Relaxed crystal structures

Al4GeO8 (P21/c), relaxed in HSE06:
{"group": "P2_1/c", "cell": {"a": 9.375, "b": 4.699, "c": 5.112, "beta": 95.69}, "sites": [["Ge", "2a", 0, 0, 0], ["Al", "4e", 0.2354, -0.0023, 0.6994], ["Al", "4e", 0.3904, 0.5031, 0.6632], ["O", "4e", 0.0607, 0.8281, 0.702], ["O", "4e", 0.193, 0.3446, 0.5358], ["O", "4e", 0.3168, 0.8072, 0.4353], ["O", "4e", 0.4254, 0.3449, 0.322]]}

Al4SiO8 (P21/c), relaxed in HSE06:
{"group": "P2_1/c", "cell": {"a": 9.256, "b": 4.632, "c": 5.038, "beta": 95.66}, "sites": [["Si", "2a", 0, 0, 0], ["Al", "4e", 0.2266, -0.0024, 0.6985], ["Al", "4e", 0.3897, 0.5059, 0.6629], ["O", "4e", 0.0542, 0.8146, 0.7137], ["O", "4e", 0.1823, 0.3511, 0.536], ["O", "4e", 0.3141, 0.8093, 0.437], ["O", "4e", 0.4225, 0.344, 0.3232]]}

MnAl4O8 (P21/c), relaxed in HSE06:
{"group": "P2_1/c", "cell": {"a": 9.345, "b": 4.701, "c": 5.104, "beta": 95.8}, "sites": [["Mn", "2a", 0, 0, 0], ["Al", "4e", 0.2337, -0.0024, 0.6985], ["Al", "4e", 0.3901, 0.5035, 0.663], ["O", "4e", 0.0594, 0.8266, 0.6992], ["O", "4e", 0.1924, 0.3454, 0.5344], ["O", "4e", 0.3161, 0.8076, 0.4347], ["O", "4e", 0.425, 0.3446, 0.3218]]}

Co4MnO8 (P21/c), relaxed in HSE06:
{"group": "P2_1/c", "cell": {"a": 9.275, "b": 4.697, "c": 5.099, "beta": 95.79}, "sites": [["Mn", "2a", 0, 0, 0], ["Co", "4e", 0.2389, -0.0067, 0.7132], ["Co", "4e", 0.3854, 0.4991, 0.6517], ["O", "4e", 0.0566, 0.8299, 0.696], ["O", "4e", 0.1942, 0.3484, 0.5387], ["O", "4e", 0.3146, 0.8029, 0.4334], ["O", "4e", 0.4263, 0.3491, 0.3223]]}

Co4MnO8 (P21/c), relaxed in r2SCAN:
{"group": "P2_1/c", "cell": {"a": 9.298, "b": 4.713, "c": 5.102, "beta": 95.76}, "sites": [["Mn", "2a", 0, 0, 0], ["Co", "4e", 0.2385, -0.0063, 0.7119], ["Co", "4e", 0.386, 0.4989, 0.6541], ["O", "4e", 0.0566, 0.8312, 0.6943], ["O", "4e", 0.195, 0.3473, 0.5405], ["O", "4e", 0.3143, 0.803, 0.4341], ["O", "4e", 0.4263, 0.349, 0.322]]}

Al4WO8 (P21/c), relaxed in HSE06:
{"group": "P2_1/c", "cell": {"a": 18.571, "b": 4.837, "c": 5.248, "beta": 94.09}, "sites": [["W", "4e", 0.0585, 0.9888, 0.911], ["Al", "4e", 0.1869, 0.0016, 0.5968], ["Al", "4e", 0.2594, 0.5008, 0.5551], ["Al", "4e", 0.3708, 0.5003, 0.2133], ["Al", "4e", 0.4445, -0.0003, 0.1712], ["O", "4e", 0.0335, 0.1791, 0.2223], ["O", "4e", 0.097, 0.8415, 0.5876], ["O", "4e", 0.165, 0.3422, 0.442], ["O", "4e", 0.2236, 0.8047, 0.327], ["O", "4e", 0.2792, 0.3456, 0.2074], ["O", "4e", 0.3512, 0.6528, 0.561], ["O", "4e", 0.4076, 0.3059, 0.9422], ["O", "4e", 0.4641, 0.8472, 0.8229]]}

HfB4O8 (Pnma), relaxed in HSE06:
{"group": "Pnma", "cell": {"a": 7.485, "b": 7.07, "c": 8.049}, "sites": [["Hf", "4c", 0.3729, 0.25, 0.0878], ["B", "8d", 0.2601, 0.4364, 0.4193], ["B", "8d", 0.0533, 0.9294, 0.1945], ["O", "8d", 0.1941, 0.0127, 0.0811], ["O", "8d", 0.1194, 0.9312, 0.3684], ["O", "8d", 0.409, 0.0722, 0.3073], ["O", "4c", 0.5022, 0.25, 0.6431], ["O", "4c", 0.167, 0.25, 0.4196]]}

TiB4O8 (Pnma), relaxed in HSE06:
{"group": "Pnma", "cell": {"a": 8.416, "b": 6.947, "c": 7.265}, "sites": [["Ti", "4c", 0.3058, 0.25, 0.0933], ["B", "8d", 0.288, 0.4408, 0.4107], ["B", "8d", 0.0508, 0.9316, 0.2204], ["O", "8d", 0.1511, 0.0279, 0.0786], ["O", "8d", 0.1486, 0.929, 0.3883], ["O", "8d", 0.4075, 0.057, 0.2604], ["O", "4c", 0.4979, 0.25, 0.6659], ["O", "4c", 0.2216, 0.25, 0.3984]]}

MnAl4O8 (P21/c), relaxed in HSE06:
{"group": "P2_1/c", "cell": {"a": 13.869, "b": 4.767, "c": 6.938, "beta": 103.66}, "sites": [["Mn", "4e", 0.0899, 0.7502, 0.82], ["Al", "4e", 0.1416, 0.2513, 0.6564], ["Al", "4e", 0.2949, 0.2477, 0.4641], ["Al", "4e", 0.3267, 0.7513, 0.283], ["Al", "4e", 0.4825, 0.7499, 0.0899], ["O", "4e", 0.0312, 0.0734, 0.6933], ["O", "4e", 0.094, 0.5971, 0.5728], ["O", "4e", 0.1587, 0.0901, 0.4234], ["O", "4e", 0.2142, 0.5554, 0.3099], ["O", "4e", 0.2769, 0.1029, 0.1972], ["O", "4e", 0.3471, 0.599, 0.0508], ["O", "4e", 0.4053, 0.055, 0.9363], ["O", "4e", 0.4637, 0.597, 0.8229]]}

Al4GeO8 (P21/c), relaxed in HSE06:
{"group": "P2_1/c", "cell": {"a": 13.91, "b": 4.768, "c": 6.942, "beta": 103.54}, "sites": [["Ge", "4e", 0.0887, 0.7512, 0.8266], ["Al", "4e", 0.1433, 0.2511, 0.6574], ["Al", "4e", 0.2959, 0.2483, 0.4645], ["Al", "4e", 0.3271, 0.7505, 0.2839], ["Al", "4e", 0.4824, 0.7498, 0.09], ["O", "4e", 0.0329, 0.076, 0.6937], ["O", "4e", 0.0954, 0.5964, 0.5749], ["O", "4e", 0.1589, 0.0858, 0.4244], ["O", "4e", 0.2151, 0.5539, 0.3122], ["O", "4e", 0.2776, 0.1029, 0.198], ["O", "4e", 0.3475, 0.5987, 0.0514], ["O", "4e", 0.4058, 0.0549, 0.9367], ["O", "4e", 0.4637, 0.597, 0.8231]]}

Al4GeO8 (C2/m), relaxed in HSE06:
{"group": "C2/m", "cell": {"a": 11.731, "b": 2.907, "c": 9.129, "beta": 124.54}, "sites": [["Al", "4i", 0.2398, 0, 0.636], ["Al", "4i", 0.4629, 0, 0.2863], ["Ge", "2a", 0, 0, 0], ["O", "4i", 0.1069, 0, 0.6899], ["O", "4i", 0.1652, 0, 0.22], ["O", "4i", 0.3554, 0, 0.54], ["O", "4i", 0.4398, 0, 0.0781]]}

Al4GeO8 (P-4m2), relaxed in HSE06:
{"group": "P-4m2", "cell": {"a": 5.671, "c": 3.728}, "sites": [["Ge", "1a", 0, 0, 0], ["Al", "4k", 0.2417, 0.5, 0.7516], ["O", "4j", 0.2721, 0, 0.2345], ["O", "4k", 0.2801, 0.5, 0.2523]]}

Al4GeO8 (Cmm2), relaxed in HSE06:
{"group": "Cmm2", "cell": {"a": 5.594, "b": 11.236, "c": 3.789}, "sites": [["Ge", "2a", 0, 0, 0], ["Al", "4e", 0, 0.3753, 0.2406], ["Al", "4c", 0.25, 0.25, 0.7428], ["O", "4d", 0.2786, 0, 0.2264], ["O", "4e", 0, 0.1322, 0.7562], ["O", "4e", 0, 0.3551, 0.7386], ["O", "4c", 0.25, 0.25, 0.2455]]}
